Relaxed crystal structures

Zr4N3 (C2/m), relaxed in r2SCAN:
{"group": "C2/m", "cell": {"a": 10.785, "b": 3.262, "c": 5.615, "beta": 100.8}, "sites": [["Zr", "4i", 0.132, 0, 0.3681], ["Zr", "4i", 0.3735, 0, 0.1187], ["N", "2a", 0, 0, 0], ["N", "4i", 0.249, 0, 0.7534]]}

Mg2Zr (C2/m), relaxed in r2SCAN:
{"group": "C2/m", "cell": {"a": 10.817, "b": 3.267, "c": 8.035, "beta": 108.89}, "sites": [["Mg", "4i", 0.0149, 0, 0.2855], ["Mg", "4i", 0.316, 0, 0.3844], ["Zr", "4i", 0.3504, 0, 0.9533]]}

Zr3N2 (Immm), relaxed in r2SCAN:
{"group": "Immm", "cell": {"a": 4.512, "b": 3.277, "c": 9.909}, "sites": [["Zr", "2a", 0, 0, 0], ["Zr", "4i", 0, 0, 0.3195], ["N", "4j", 0.5, 0, 0.3368]]}

MgZr6N (P-1), relaxed in r2SCAN:
{"group": "P-1", "cell": {"a": 5.274, "b": 5.858, "c": 5.943, "alpha": 98.65, "beta": 112.75, "gamma": 89.47}, "sites": [["Mg", "1a", 0, 0, 0], ["Zr", "2i", 0.0873, 0.602, 0.2751], ["Zr", "2i", 0.3179, 0.1789, 0.5517], ["Zr", "2i", 0.4467, 0.6988, 0.8391], ["N", "1h", 0.5, 0.5, 0.5]]}

MgZr3N4 (I4/mmm), relaxed in r2SCAN:
{"group": "I4/mmm", "cell": {"a": 4.53, "c": 9.102}, "sites": [["Mg", "2a", 0, 0, 0], ["Zr", "2b", 0, 0, 0.5], ["Zr", "4d", 0, 0.5, 0.25], ["N", "4c", 0, 0.5, 0], ["N", "4e", 0, 0, 0.2465]]}

Zr15N16 (P-1), relaxed in r2SCAN:
{"group": "P-1", "cell": {"a": 5.609, "b": 8.552, "c": 8.55, "alpha": 106.55, "beta": 90.06, "gamma": 102.64}, "sites": [["Zr", "1a", 0, 0, 0], ["Zr", "2i", 0.0596, 0.6796, 0.122], ["Zr", "2i", 0.1445, 0.3766, 0.2452], ["Zr", "2i", 0.1895, 0.0607, 0.3733], ["Zr", "2i", 0.2452, 0.7509, 0.5065], ["Zr", "2i", 0.3139, 0.4386, 0.6327], ["Zr", "2i", 0.3789, 0.1357, 0.7564], ["Zr", "2i", 0.4301, 0.8052, 0.8784], ["N", "1f", 0.5, 0, 0.5], ["N", "1g", 0, 0.5, 0.5], ["N", "2i", 0.0616, 0.1882, 0.6254], ["N", "2i", 0.122, 0.8764, 0.7537], ["N", "2i", 0.1725, 0.5649, 0.8702], ["N", "2i", 0.2439, 0.2438, 0], ["N", "2i", 0.3108, 0.9371, 0.1246], ["N", "2i", 0.3686, 0.6297, 0.2597], ["N", "2i", 0.4425, 0.3121, 0.3764]]}
